Relaxed structures from a DFT study of these cases:
- bis(2,4-dimethylpentadienyl)ruthenium adsorbed on a full inhibitor layer of acetic acid (bound by AcOH + OH* → C2H3O2* + H2O; 3.4 per nm²) on amorphous SiO2 with 4.1 OH per nm²
- the reaction O-H* + Ru(dmpd)2 → O-Ru(dmpd)* + Hdmpd (Ru(dmpd)2 = bis(2,4-dimethylpentadienyl)ruthenium) at a full inhibitor layer of acetic acid (bound by AcOH + OH* → C2H3O2* + H2O; 3.4 per nm²) on amorphous SiO2 with 4.1 OH per nm²
- the reaction [C2H3O2]* + Ru(dmpd)2 → dmpd* + [C2H3O2]Ru(dmpd) (Ru(dmpd)2 = bis(2,4-dimethylpentadienyl)ruthenium) at a full inhibitor layer of acetic acid (bound by AcOH + OH* → C2H3O2* + H2O; 3.4 per nm²) on amorphous SiO2 with 4.1 OH per nm²
- bis(2,4-dimethylpentadienyl)ruthenium adsorbed on a full inhibitor layer of acetic acid (bound by AcOH + OH* → C2H3O2* + H2O; 3.4 per nm²), less one molecule per cell, on amorphous SiO2 with 4.1 OH per nm²
- the reaction O-H* + Ru(dmpd)2 → O-Ru(dmpd)* + Hdmpd (Ru(dmpd)2 = bis(2,4-dimethylpentadienyl)ruthenium) at a full inhibitor layer of acetic acid (bound by AcOH + OH* → C2H3O2* + H2O; 3.4 per nm²), less one molecule per cell, on amorphous SiO2 with 4.1 OH per nm²
- the reaction [C2H3O2]* + Ru(dmpd)2 → dmpd* + [C2H3O2]Ru(dmpd) (Ru(dmpd)2 = bis(2,4-dimethylpentadienyl)ruthenium) at a full inhibitor layer of acetic acid (bound by AcOH + OH* → C2H3O2* + H2O; 3.4 per nm²), less one molecule per cell, on amorphous SiO2 with 4.1 OH per nm²

They can include metastable forms and reference structures, such as a clean host or a free molecule. Learned potentials proposed many of the starting structures, and made any amorphous part.

A slab (C24H44O65RuSi29), relaxed in r2SCAN+rVV10 with the first 34 atoms held:
163
Lattice="12.0481 0 0 -0.1842 12.0409 0 0 0 30" pbc="T T F"
H 6.495 8.504 6
H 1.397 2.37 6.221
H 5.891 4.253 6.189
H 11.44 11.547 6.236
O 0.269 11.591 6.618
O 0.771 2.226 6.933
O 8.161 3.645 7.092
H 10.633 4.226 7.212
Si 6.606 3.958 7.436
Si 6.571 8.685 7.449
Si 0.771 0.764 7.654
O 7.192 10.182 7.744
H 2.94 4.14 7.884
Si 9.444 3.98 8.027
O 5.941 2.668 8.148
O 7.549 7.546 8.092
O 5.076 8.57 8.086
O 2.237 0.405 8.21
O 6.488 5.182 8.481
O 9.145 0.083 8.704
O 11.695 0.874 8.784
O 9.067 5.368 8.81
O 3.884 10.753 8.875
O 9.703 2.679 8.951
Si 7.654 6.183 8.968
Si 7.948 10.878 9.001
Si 3.326 0.06 9.346
Si 10.2 1.178 9.301
Si 4.285 9.267 9.312
O 8.806 9.659 9.647
O 2.968 8.441 9.835
O 6.863 11.426 10.101
O 5.329 9.28 10.562
O 2.308 11.819 10.685
Si 3.003 4.299 9.329
O 3.003 5.894 9.474
O 4.474 1.162 9.659
Si 5.353 2.519 9.657
O 4.373 3.747 9.989
O 1.791 3.587 10.137
O 7.311 6.457 10.521
Si 2.842 7.025 10.586
O 6.538 2.641 10.77
O 10.341 1.106 10.908
Si 9.2 9.474 11.214
O 1.411 6.786 11.311
O 10.684 10.007 11.47
O 11.743 3.287 11.577
O 4.132 7.038 11.588
Si 1.317 3.319 11.668
O 9.008 7.963 11.74
Si 7.11 11.482 11.71
O 9.047 3.178 11.765
Si 10.464 2.373 11.924
Si 4.972 8.404 11.922
Si 7.604 2.458 11.969
Si 7.667 7.079 11.962
Si 2.005 0.297 12.133
O 7.913 0.877 12.072
O 8.191 10.369 12.092
O 1.973 1.928 12.208
O 0.317 11.815 12.3
O 6.407 7.955 12.525
O 1.756 4.576 12.62
O 5.879 11.261 12.743
Si 1.22 6.108 12.788
Si 11.425 10.614 12.769
O 4.002 9.247 12.898
O 7.971 5.928 13.045
O 2.785 11.618 13.215
O 0.226 9.362 13.328
O 10.733 1.827 13.418
O 11.758 6.075 13.407
O 7.068 2.846 13.458
O 1.958 7.236 13.714
O 10.355 11.247 13.842
Si 3.353 10.298 13.953
H 5.634 4.716 14.144
Si 1.145 8.505 14.347
Si 10.249 0.692 14.442
H 5.083 6.357 14.418
Si 5.895 11.361 14.38
Si 8.554 5.729 14.536
O 9.192 4.255 14.632
O 6.145 0.857 14.817
O 8.715 1.046 14.81
Si 7.351 1.919 14.769
C 5.226 5.388 14.902
Si 11.288 6.537 14.903
O 9.707 6.84 14.858
O 2.255 9.543 14.878
O 7.17 10.452 14.913
O 4.534 10.744 14.954
O 1.009 0.376 15.175
H 4.271 5.015 15.265
O 0.085 7.844 15.393
H 9.395 3.928 15.537
O 1.573 4.929 15.533
O 7.426 6.015 15.686
H 9.463 9.637 15.726
O 10.98 0.75 15.927
O 11.484 5.357 16.049
C 6.191 5.537 16.031
C 0.234 0.399 16.098
O 7.193 2.799 16.136
H 2.887 7.281 16.083
C 0.612 4.709 16.23
C 7.572 10.488 16.213
H 8.307 8.515 16.399
C 8.685 9.537 16.483
H 4.492 7.749 16.663
C 3.499 7.417 16.976
O 7.047 11.218 17.02
O 9.173 3.215 17.098
C 8.008 2.903 17.215
H 11.721 3.095 17.239
O 5.958 5.32 17.189
H 1.467 3.153 17.397
C 0.549 3.734 17.356
H 3.6 6.434 17.434
H 4.293 9.91 17.385
C 0.553 0.022 17.505
H 9.079 9.699 17.482
H 1.628 0.03 17.663
H 0.014 11.04 17.667
C 2.878 8.391 17.937
C 3.467 9.688 18.054
H 0.036 0.662 18.217
H 0.41 4.283 18.29
H 6.677 8.008 18.429
H 6.973 1.575 18.47
C 7.31 2.615 18.492
H 6.425 3.249 18.558
H 3.998 0.578 18.704
H 1.54 6.94 18.741
H 5.201 11.533 18.742
C 1.811 7.992 18.792
H 0.967 8.645 18.972
H 6.761 9.648 19.107
C 3.282 10.594 19.133
C 4.244 11.752 19.218
H 7.976 2.785 19.333
H 3.512 5.053 19.278
H 5.438 6.32 19.42
C 6.767 8.585 19.352
H 7.742 8.355 19.795
Ru 3.553 8.587 19.983
H 1.309 10.141 19.997
C 5.057 6.964 20.21
C 2.344 10.374 20.194
H 4.595 0 20.255
C 3.211 5.289 20.301
C 5.67 8.25 20.326
H 2.124 5.342 20.353
C 3.832 6.567 20.807
H 3.526 4.46 20.942
H 2.483 11.012 21.062
H 5.618 10.203 21.172
C 5.207 9.202 21.278
C 3.109 7.386 21.732
H 2.085 7.072 21.911
H 5.021 8.919 22.304
H 3.587 7.803 22.606

A slab (C24H44O65RuSi29), relaxed in r2SCAN+rVV10 with the first 34 atoms held:
163
Lattice="12.0481 0 0 -0.1842 12.0409 0 0 0 30" pbc="T T F"
H 6.495 8.504 6
H 1.397 2.37 6.221
H 5.891 4.253 6.189
H 11.44 11.547 6.236
O 0.269 11.591 6.618
O 0.771 2.226 6.933
O 8.161 3.645 7.092
H 10.633 4.226 7.212
Si 6.606 3.958 7.436
Si 6.571 8.685 7.449
Si 0.771 0.764 7.654
O 7.192 10.182 7.744
H 2.94 4.14 7.884
Si 9.444 3.98 8.027
O 5.941 2.668 8.148
O 7.549 7.546 8.092
O 5.076 8.57 8.086
O 2.237 0.405 8.21
O 6.488 5.182 8.481
O 9.145 0.083 8.704
O 11.695 0.874 8.784
O 9.067 5.368 8.81
O 3.884 10.753 8.875
O 9.703 2.679 8.951
Si 7.654 6.183 8.968
Si 7.948 10.878 9.001
Si 3.326 0.06 9.346
Si 10.2 1.178 9.301
Si 4.285 9.267 9.312
O 8.806 9.659 9.647
O 2.968 8.441 9.835
O 6.863 11.426 10.101
O 5.329 9.28 10.562
O 2.308 11.819 10.685
Si 3.002 4.296 9.329
O 2.995 5.89 9.478
O 4.473 1.164 9.66
Si 5.353 2.521 9.655
O 4.373 3.749 9.988
O 1.795 3.571 10.133
O 7.309 6.454 10.522
Si 2.84 7.026 10.587
O 6.547 2.651 10.755
O 10.334 1.103 10.908
Si 9.201 9.473 11.215
O 1.407 6.79 11.311
O 10.691 9.984 11.487
O 11.744 3.281 11.567
O 4.131 7.041 11.588
Si 1.317 3.309 11.663
O 9.003 7.963 11.739
Si 7.111 11.486 11.709
O 9.052 3.178 11.77
Si 10.467 2.37 11.925
Si 4.971 8.406 11.923
Si 7.601 2.471 11.962
Si 7.664 7.078 11.962
Si 1.991 0.287 12.131
O 7.899 0.888 12.071
O 8.198 10.379 12.09
O 1.967 1.919 12.214
O 0.298 11.819 12.292
O 6.407 7.957 12.523
O 1.753 4.571 12.609
O 5.882 11.253 12.741
Si 1.214 6.101 12.782
Si 11.419 10.614 12.784
O 4.008 9.248 12.906
O 7.965 5.927 13.046
O 2.744 11.592 13.225
O 10.753 1.828 13.419
O 7.045 2.88 13.435
O 11.748 6.07 13.393
O 0.242 9.382 13.36
O 1.954 7.217 13.718
O 10.326 11.251 13.833
H 5.555 4.981 14.046
Si 3.345 10.286 13.967
Si 10.227 0.699 14.432
Si 1.152 8.489 14.359
Si 5.888 11.387 14.374
Si 8.534 5.731 14.543
H 5.035 6.599 14.483
Si 7.326 1.951 14.747
O 9.168 4.254 14.654
O 6.119 0.89 14.782
O 8.698 1.092 14.768
C 5.165 5.584 14.868
Si 11.278 6.523 14.893
O 9.698 6.834 14.859
O 2.289 9.488 14.907
O 4.521 10.781 14.948
O 7.138 10.489 14.962
H 4.206 5.197 15.204
O 0.929 0.092 15.26
O 0.08 7.822 15.393
O 1.555 4.891 15.498
H 9.353 3.933 15.565
O 7.402 6.024 15.685
H 9.373 9.456 15.771
O 10.939 0.746 15.927
O 11.469 5.323 16.02
C 6.133 5.623 16.005
O 7.153 2.835 16.108
C 0.138 0.255 16.156
C 0.584 4.648 16.172
C 7.638 10.598 16.229
H 8.066 8.54 16.49
C 8.594 9.496 16.534
H 11.7 2.943 17.008
H 5.015 9.833 17.041
O 7.325 11.492 16.971
O 9.105 3.22 17.134
C 7.936 2.907 17.21
C 0.49 3.605 17.233
O 5.869 5.39 17.152
H 1.425 3.056 17.298
H 2.842 6.81 17.294
H 4.873 8.043 17.312
H 1.727 8.835 17.43
H 9.021 9.639 17.523
H 4.364 11.47 17.51
C 0.189 11.981 17.594
H 1.204 11.62 17.746
C 4.986 9.029 17.756
H 11.522 11.215 17.904
H 0.171 0.82 18.207
H 0.255 4.079 18.187
H 6.869 1.543 18.389
C 2.776 6.58 18.358
C 7.197 2.585 18.455
H 6.305 3.211 18.503
H 1.981 5.837 18.475
C 1.795 8.916 18.509
C 4.024 11.567 18.53
H 3.485 0.326 18.666
H 3.714 6.118 18.669
C 5.723 9.072 18.97
H 0.949 9.413 18.959
H 5.968 6.941 19.105
H 7.468 7.84 19.116
C 2.419 7.804 19.157
H 7.83 2.736 19.325
Ru 3.651 9.602 19.407
C 6.436 7.849 19.483
C 4.912 11.387 19.637
C 5.745 10.247 19.783
C 2.857 7.853 20.508
H 5.778 1.115 20.624
H 6.466 7.817 20.573
H 1.214 10.208 20.579
H 6.293 10.171 20.72
C 5.051 0.315 20.79
H 4.069 0.782 20.864
H 3.425 6.995 20.858
C 2.23 10.221 20.949
C 2.885 9.016 21.341
H 2.451 11.09 21.564
H 5.104 11.883 21.744
H 4.521 8.255 22.542
C 3.685 8.952 22.614
H 4.073 9.938 22.871
H 3.046 8.631 23.443

A slab (C24H44O65RuSi29), relaxed in r2SCAN+rVV10 with the first 34 atoms held:
163
Lattice="12.0481 0 0 -0.1842 12.0409 0 0 0 30" pbc="T T F"
H 6.495 8.504 6
H 1.397 2.37 6.221
H 5.891 4.253 6.189
H 11.44 11.547 6.235
O 0.269 11.591 6.618
O 0.771 2.226 6.933
O 8.161 3.645 7.092
H 10.633 4.226 7.212
Si 6.606 3.958 7.436
Si 6.571 8.685 7.449
Si 0.771 0.764 7.654
O 7.192 10.182 7.744
H 2.94 4.14 7.884
Si 9.444 3.98 8.027
O 5.941 2.668 8.148
O 7.549 7.546 8.092
O 5.076 8.57 8.086
O 2.237 0.405 8.21
O 6.488 5.182 8.481
O 9.145 0.083 8.704
O 11.695 0.874 8.784
O 9.067 5.368 8.81
O 3.884 10.753 8.875
O 9.703 2.679 8.951
Si 7.654 6.183 8.968
Si 7.948 10.878 9.001
Si 3.326 0.06 9.346
Si 10.2 1.178 9.301
Si 4.285 9.267 9.312
O 8.806 9.659 9.647
O 2.968 8.441 9.835
O 6.863 11.426 10.101
O 5.329 9.28 10.562
O 2.308 11.819 10.685
Si 3.005 4.298 9.325
O 3.007 5.893 9.451
O 4.472 1.165 9.66
Si 5.351 2.521 9.657
O 4.373 3.75 9.988
O 1.797 3.58 10.133
O 7.335 6.421 10.539
Si 2.843 7.019 10.569
O 6.529 2.649 10.778
O 10.32 1.095 10.913
Si 9.211 9.47 11.214
O 1.399 6.773 11.267
O 10.702 9.986 11.496
O 11.746 3.262 11.556
O 4.128 7.025 11.573
O 9.041 3.184 11.735
Si 1.318 3.309 11.66
O 8.999 7.965 11.735
Si 7.111 11.471 11.707
Si 10.451 2.377 11.908
Si 4.957 8.4 11.911
Si 7.595 2.48 11.977
Si 7.66 7.074 11.981
Si 1.998 0.287 12.136
O 7.848 0.887 12.12
O 8.237 10.405 12.084
O 1.98 1.922 12.213
O 0.302 11.827 12.306
O 6.398 7.978 12.491
O 1.733 4.577 12.609
Si 1.191 6.114 12.746
O 5.879 11.137 12.7
Si 11.398 10.64 12.798
O 3.957 9.221 12.88
O 7.93 6.008 13.162
O 2.75 11.587 13.231
O 11.718 6.093 13.332
O 10.672 1.898 13.435
O 0.18 9.414 13.439
O 7.129 2.927 13.475
O 1.925 7.246 13.666
O 10.315 11.325 13.83
Si 3.338 10.262 13.959
Si 5.896 11.305 14.33
Si 1.126 8.485 14.373
Si 10.197 0.756 14.459
H 5.466 5.912 14.53
O 6.089 0.838 14.601
Si 7.266 1.913 14.741
H 4.668 3.195 14.7
H 4.255 7.202 14.688
Si 8.208 6.3 14.757
Si 11.244 6.511 14.841
O 9.713 6.929 14.84
O 8.683 1.148 14.887
O 2.267 9.491 14.911
O 7.23 10.554 14.926
O 4.539 10.709 14.93
O 1.007 0.486 15.183
C 5.043 6.652 15.208
O 7.293 7.609 15.214
O 0.1 7.754 15.404
O 1.554 4.958 15.492
O 7.93 5.105 15.727
C 6.05 7.635 15.735
C 4.551 3.07 15.78
H 9.607 10.189 15.827
O 10.962 0.795 15.929
H 4.268 2.027 15.94
O 11.408 5.219 15.873
C 0.218 0.448 16.093
O 6.936 2.69 16.145
H 3.775 3.742 16.133
C 0.558 4.641 16.099
H 4.567 6.159 16.056
C 7.586 10.737 16.235
C 5.836 3.363 16.475
O 5.781 8.455 16.577
H 8.632 8.948 16.561
C 8.842 10.017 16.584
O 6.939 11.434 16.974
H 1.386 2.983 17.139
H 11.635 3.022 17.09
C 0.499 3.611 17.177
O 5.918 4.195 17.368
C 0.523 0.001 17.484
H 9.716 7.159 17.582
H 9.178 10.322 17.571
H 3.828 10.501 17.622
H -0.015 11.012 17.596
H 1.597 0.009 17.654
Ru 7.835 5.131 17.783
H 0.216 6.929 17.908
H 1.993 6.966 18.004
H 0.466 4.127 18.14
H -0.006 0.607 18.218
H 8.856 2.674 18.183
C 9.511 6.294 18.214
H 10.407 5.724 18.432
H 7.54 8.293 18.434
H 5.247 10.028 18.539
C 9.009 3.663 18.614
C 1.07 7.09 18.569
C 4.18 10.217 18.618
H 10.055 3.927 18.727
H 10.992 8.9 18.665
H 5.063 7.695 19.026
C 3.428 9.021 19.126
C 8.499 6.521 19.207
C 0.97 8.445 19.199
H 1.035 6.305 19.334
C 4.026 7.835 19.301
H 4.018 11.076 19.279
H 6.829 2.303 19.381
C 7.897 7.891 19.385
C 2.015 9.258 19.424
C 8.033 4.062 19.594
C 11.627 8.866 19.558
H 3.499 6.988 19.719
H 8.651 8.584 19.769
H 1.791 10.245 19.831
C 7.888 5.437 19.916
H 11.605 9.841 20.047
C 7.024 3.083 20.12
H 7.055 7.88 20.076
H 11.158 8.132 20.223
H 6.081 3.564 20.379
H 7.038 5.697 20.542
H 7.417 2.59 21.014

A slab (C17H32O65RuSi29), relaxed in r2SCAN+rVV10 with the first 34 atoms held:
144
Lattice="12.0481 0 0 -0.1842 12.0409 0 0 0 30" pbc="T T F"
H 6.495 8.504 6
H 1.397 2.37 6.221
H 5.891 4.253 6.189
H 11.44 11.547 6.235
O 0.269 11.591 6.618
O 0.771 2.226 6.933
O 8.161 3.645 7.092
H 10.633 4.226 7.212
Si 6.606 3.958 7.436
Si 6.571 8.685 7.449
Si 0.771 0.764 7.654
O 7.192 10.182 7.744
H 2.94 4.14 7.884
Si 9.444 3.98 8.027
O 5.941 2.668 8.148
O 7.549 7.546 8.092
O 5.076 8.57 8.086
O 2.237 0.405 8.21
O 6.488 5.182 8.481
O 9.145 0.083 8.704
O 11.695 0.874 8.784
O 9.067 5.368 8.81
O 3.884 10.753 8.875
O 9.703 2.679 8.951
Si 7.654 6.183 8.968
Si 7.948 10.878 9.001
Si 3.326 0.06 9.346
Si 10.2 1.178 9.301
Si 4.285 9.267 9.312
O 8.806 9.659 9.647
O 2.968 8.441 9.835
O 6.863 11.426 10.101
O 5.329 9.28 10.562
O 2.308 11.819 10.685
Si 3.005 4.3 9.325
O 3.015 5.895 9.449
O 4.472 1.163 9.659
Si 5.352 2.519 9.658
O 4.37 3.746 9.99
O 1.791 3.591 10.134
O 7.344 6.416 10.542
Si 2.843 7.018 10.568
O 6.526 2.638 10.784
O 10.318 1.095 10.913
Si 9.206 9.469 11.214
O 1.395 6.773 11.255
O 10.691 10.004 11.491
O 11.736 3.259 11.56
O 4.128 7.024 11.573
O 9.035 3.182 11.743
Si 1.308 3.32 11.66
O 9.009 7.963 11.734
Si 7.111 11.473 11.704
Si 10.445 2.372 11.914
Si 4.966 8.392 11.911
Si 7.594 2.47 11.982
Si 7.675 7.065 11.986
Si 1.993 0.298 12.13
O 7.869 0.879 12.116
O 8.215 10.388 12.086
O 1.977 1.933 12.209
O 0.295 11.845 12.303
O 6.408 7.967 12.487
O 1.704 4.59 12.61
Si 1.176 6.134 12.744
O 5.862 11.181 12.692
Si 11.395 10.653 12.791
O 3.973 9.227 12.878
O 7.973 5.999 13.16
O 2.747 11.596 13.223
O 11.698 6.15 13.321
O 10.663 1.889 13.442
O 0.186 9.429 13.419
O 7.119 2.898 13.481
O 1.925 7.274 13.643
O 10.306 11.316 13.83
Si 3.334 10.269 13.942
Si 5.888 11.307 14.321
Si 1.127 8.502 14.358
Si 10.191 0.743 14.464
H 4.897 3.666 14.615
O 6.11 0.817 14.681
Si 7.275 1.917 14.77
Si 8.273 6.189 14.763
Si 11.232 6.557 14.839
O 8.678 1.118 14.903
O 9.699 7.003 14.852
O 2.269 9.503 14.902
O 7.208 10.475 14.866
O 4.53 10.717 14.924
O 0.985 0.37 15.212
O 7.055 7.281 15.21
O 1.587 5.08 15.392
O 0.103 7.79 15.404
H 4.604 7.766 15.379
H 9.444 9.666 15.572
H 4.319 2.401 15.684
C 4.694 3.426 15.663
O 8.239 4.938 15.686
O 11.442 5.24 15.83
O 10.952 0.781 15.937
H 3.948 4.12 16.041
C 0.612 4.689 15.992
C 0.197 0.422 16.122
O 6.958 2.701 16.163
C 7.566 10.529 16.18
C 5.073 7.92 16.35
C 5.959 3.54 16.444
C 6.44 7.328 16.378
H 5.132 8.995 16.531
C 8.856 9.833 16.469
H 1.522 2.972 16.838
H 11.769 2.981 16.897
H 8.632 8.863 16.919
C 0.628 3.574 16.983
O 6.876 11.08 17
H 4.477 7.476 17.144
H 9.405 10.418 17.207
O 6.112 4.355 17.337
O 6.945 6.936 17.424
C 0.496 0.089 17.547
H 1.569 0.087 17.713
H 9.105 2.524 17.698
H -0.075 11.127 17.747
Ru 8.141 5.132 17.815
H 10.132 7.07 17.938
H 0.645 4.001 17.989
H 12.034 0.774 18.223
C 9.291 3.431 18.269
H 10.34 3.67 18.381
H 10.781 5.459 18.427
C 9.907 6.099 18.382
H 7.111 2.019 18.853
H 8.511 8.24 19.201
C 8.368 3.693 19.326
C 8.956 6.154 19.461
C 7.307 2.692 19.688
C 8.305 4.982 19.946
H 6.373 3.172 19.985
C 8.464 7.477 19.978
H 7.437 7.424 20.34
H 7.657 2.079 20.524
H 7.499 5.137 20.658
H 9.105 7.808 20.801

A slab (C10H22O65Si29), relaxed in r2SCAN+rVV10 with the first 34 atoms held:
126
Lattice="12.0481 0 0 -0.1842 12.0409 0 0 0 27.5" pbc="T T F"
H 6.495 8.504 6
H 1.397 2.37 6.221
H 5.891 4.253 6.189
H 11.44 11.547 6.235
O 0.269 11.591 6.618
O 0.771 2.226 6.933
O 8.161 3.645 7.092
H 10.633 4.226 7.212
Si 6.606 3.958 7.436
Si 6.571 8.685 7.449
Si 0.771 0.764 7.654
O 7.192 10.182 7.743
H 2.94 4.14 7.884
Si 9.444 3.98 8.027
O 5.941 2.668 8.148
O 7.549 7.546 8.092
O 5.076 8.57 8.086
O 2.237 0.405 8.21
O 6.488 5.182 8.481
O 9.145 0.083 8.704
O 11.695 0.874 8.784
O 9.067 5.368 8.81
O 3.884 10.753 8.875
O 9.703 2.679 8.951
Si 7.654 6.183 8.968
Si 7.948 10.878 9
Si 3.326 0.06 9.347
Si 10.2 1.178 9.301
Si 4.285 9.267 9.312
O 8.806 9.659 9.647
O 2.968 8.441 9.835
O 6.863 11.426 10.101
O 5.329 9.28 10.562
O 2.308 11.819 10.685
Si 3.007 4.298 9.329
O 3 5.893 9.469
O 4.472 1.164 9.66
Si 5.355 2.519 9.658
O 4.377 3.749 9.986
O 1.799 3.582 10.142
O 7.303 6.464 10.514
Si 2.846 7.023 10.582
O 6.545 2.635 10.763
O 10.34 1.107 10.909
Si 9.201 9.482 11.214
O 1.412 6.782 11.308
O 10.685 10.01 11.492
O 11.747 3.28 11.573
O 4.136 7.035 11.58
Si 1.321 3.312 11.67
O 9.014 7.971 11.725
Si 7.11 11.49 11.71
O 9.046 3.185 11.765
Si 10.46 2.379 11.919
Si 7.678 7.079 11.949
Si 4.98 8.392 11.922
Si 7.6 2.466 11.972
Si 2.003 0.29 12.135
O 7.919 0.882 12.071
O 8.188 10.374 12.093
O 1.973 1.92 12.216
O 0.311 11.821 12.314
O 6.417 7.946 12.527
O 1.744 4.57 12.627
O 5.877 11.272 12.743
Si 1.22 6.105 12.783
Si 11.413 10.628 12.793
O 4.016 9.237 12.906
O 8.043 5.925 13.002
O 2.765 11.591 13.223
O 10.717 1.854 13.427
O 11.754 6.073 13.405
O 0.209 9.386 13.387
O 7.062 2.854 13.45
O 1.95 7.235 13.709
O 10.33 11.276 13.847
Si 3.355 10.279 13.96
Si 10.212 0.722 14.443
Si 1.144 8.494 14.363
Si 5.885 11.384 14.378
Si 8.492 5.807 14.541
O 5.598 5.201 14.596
O 6.12 0.877 14.817
O 8.688 1.09 14.827
Si 7.312 1.958 14.774
O 9.014 4.309 14.792
Si 11.284 6.521 14.903
O 9.71 6.845 14.884
O 2.279 9.504 14.903
O 7.163 10.487 14.925
O 4.533 10.745 14.957
O 0.978 0.311 15.235
C 5.953 6.112 15.288
O 0.097 7.812 15.416
O 7.282 6.375 15.522
O 1.582 4.978 15.589
H 5.248 8.092 15.578
H 9.247 4.025 15.703
H 9.483 9.698 15.699
H 4.024 6.814 15.826
O 10.946 0.777 15.933
O 11.457 5.307 16.023
C 5.063 7.092 15.98
C 0.179 0.389 16.133
O 7.133 2.783 16.182
C 0.597 4.685 16.219
C 7.591 10.529 16.215
H 8.335 8.555 16.348
C 8.71 9.575 16.458
H 5.301 7.132 17.045
O 7.091 11.257 17.036
H 11.668 3.039 17.149
O 9.067 3.219 17.228
C 7.919 2.828 17.272
H 1.42 3.042 17.275
C 0.516 3.644 17.285
H 9.11 9.719 17.458
C 0.452 0.044 17.563
H 1.338 12.025 17.734
H 11.866 11.109 17.765
H 12.027 0.762 18.231
H 0.415 4.144 18.251
H 7.051 1.294 18.407
C 7.223 2.37 18.505
H 6.244 2.844 18.574
H 7.824 2.578 19.385

A slab (C24H44O65RuSi29), relaxed in r2SCAN+rVV10 with the first 34 atoms held:
163
Lattice="12.0481 0 0 -0.1842 12.0409 0 0 0 30" pbc="T T F"
H 6.495 8.504 6
H 1.397 2.37 6.221
H 5.891 4.253 6.189
H 11.44 11.547 6.236
O 0.269 11.591 6.618
O 0.771 2.226 6.933
O 8.161 3.645 7.092
H 10.633 4.226 7.212
Si 6.606 3.958 7.436
Si 6.571 8.685 7.449
Si 0.771 0.764 7.654
O 7.192 10.182 7.744
H 2.94 4.14 7.884
Si 9.444 3.98 8.027
O 5.941 2.668 8.148
O 7.549 7.546 8.092
O 5.076 8.57 8.086
O 2.237 0.405 8.21
O 6.488 5.182 8.481
O 9.145 0.083 8.704
O 11.695 0.874 8.784
O 9.067 5.368 8.81
O 3.884 10.753 8.875
O 9.703 2.679 8.951
Si 7.654 6.183 8.968
Si 7.948 10.878 9.001
Si 3.326 0.06 9.346
Si 10.2 1.178 9.301
Si 4.285 9.267 9.312
O 8.806 9.659 9.647
O 2.968 8.441 9.835
O 6.863 11.426 10.101
O 5.329 9.28 10.562
O 2.308 11.819 10.685
Si 3.024 4.289 9.324
O 3.029 5.884 9.476
O 4.474 1.161 9.662
Si 5.373 2.51 9.668
O 4.384 3.737 9.998
O 1.801 3.565 10.107
O 7.298 6.454 10.514
Si 2.844 7.023 10.572
O 6.552 2.631 10.779
O 10.376 1.128 10.906
Si 9.169 9.468 11.219
O 1.387 6.796 11.252
O 11.738 3.321 11.547
O 10.651 10.014 11.479
Si 1.306 3.322 11.631
O 4.111 7.047 11.604
O 9.004 7.952 11.738
Si 7.112 11.511 11.716
O 9.051 3.195 11.807
Si 10.469 2.398 11.921
Si 4.98 8.399 11.923
O 7.998 0.879 11.978
Si 7.61 2.445 12.006
Si 7.673 7.049 11.956
Si 1.99 0.297 12.126
O 8.124 10.328 12.095
O 1.95 1.932 12.204
O 0.306 11.816 12.308
O 6.408 7.922 12.523
O 1.748 4.598 12.562
Si 1.193 6.124 12.724
Si 11.366 10.653 12.776
O 5.897 11.413 12.797
O 4.046 9.278 12.905
O 8 5.879 13.01
O 2.756 11.629 13.234
H 4.602 3.903 13.315
O 11.721 6.087 13.323
O 10.792 1.875 13.423
O 7.007 2.81 13.446
O 0.138 9.406 13.404
O 1.917 7.265 13.647
O 10.247 11.313 13.769
Si 3.369 10.312 13.956
H 4.443 2.319 14.065
C 4.263 3.38 14.215
Si 1.113 8.513 14.326
Si 10.103 0.759 14.361
H 3.212 3.599 14.366
Si 5.893 11.492 14.44
O 8.597 1.185 14.601
Si 8.37 5.805 14.593
Si 11.265 6.497 14.832
O 9.686 6.772 14.857
O 2.264 9.515 14.858
O 7.176 10.556 14.941
O 6.104 0.938 15.003
Si 7.23 2.147 14.98
O 8.754 4.268 14.955
H 6.058 6.074 15.033
O 4.532 10.794 14.961
H 6.858 7.599 15.057
O 1.531 4.91 15.293
O 0.778 0.007 15.351
C 5.043 3.903 15.377
O 0.086 7.776 15.378
C 6.923 6.581 15.462
H 4.451 7.112 15.544
O 6.201 3.451 15.691
H 9.187 4.018 15.818
H 8.757 8.703 15.844
O 10.766 0.717 15.903
C 0.573 4.553 15.936
O 11.457 5.233 15.902
H 9.644 10.194 15.851
O 4.516 4.838 16.027
C 11.987 0.225 16.189
C 7.566 10.433 16.226
C 8.838 9.66 16.357
C 4.096 7.494 16.488
H 3.042 7.745 16.504
H 11.717 2.756 16.551
O 7.718 2.004 16.676
H 1.461 2.809 16.746
C 0.529 3.362 16.825
C 6.903 6.634 16.983
O 9.541 3.199 17.191
H 9.045 6.569 17.182
O 6.943 10.899 17.152
C 8.713 2.316 17.432
C 4.917 8.154 17.416
H 9.077 9.509 17.407
H 8.262 5.055 17.582
H 2.088 5.437 17.716
C 8.158 6.138 17.655
C 6.225 7.652 17.694
C -0.074 12.019 17.657
Ru 4.879 5.93 17.833
H 4.75 10.209 17.763
H 0.351 3.681 17.854
H 0.961 11.77 17.875
H 11.325 11.191 17.95
H 11.838 0.853 18.224
H 3.307 9.316 18.239
C 4.395 9.29 18.237
C 2.915 5.125 18.34
H 8.825 0.453 18.449
H 6.466 3.596 18.418
H 3.031 4.057 18.432
H 4.681 3.38 18.606
H 6.679 8.028 18.61
C 8.767 1.514 18.702
C 5.527 4.039 18.732
H 8.187 6.415 18.706
H 1.855 7.533 18.811
H 7.835 1.643 19.255
H 9.614 1.818 19.314
H 4.774 9.281 19.261
C 3.278 6.025 19.363
C 5.604 5.021 19.742
C 2.374 7.174 19.701
H 7.724 4.757 20.024
C 4.541 5.934 20.014
H 2.898 8.004 20.171
H 1.607 6.817 20.395
C 6.873 5.213 20.525
H 7.092 6.262 20.734
H 4.775 6.734 20.714
H 6.749 4.704 21.486
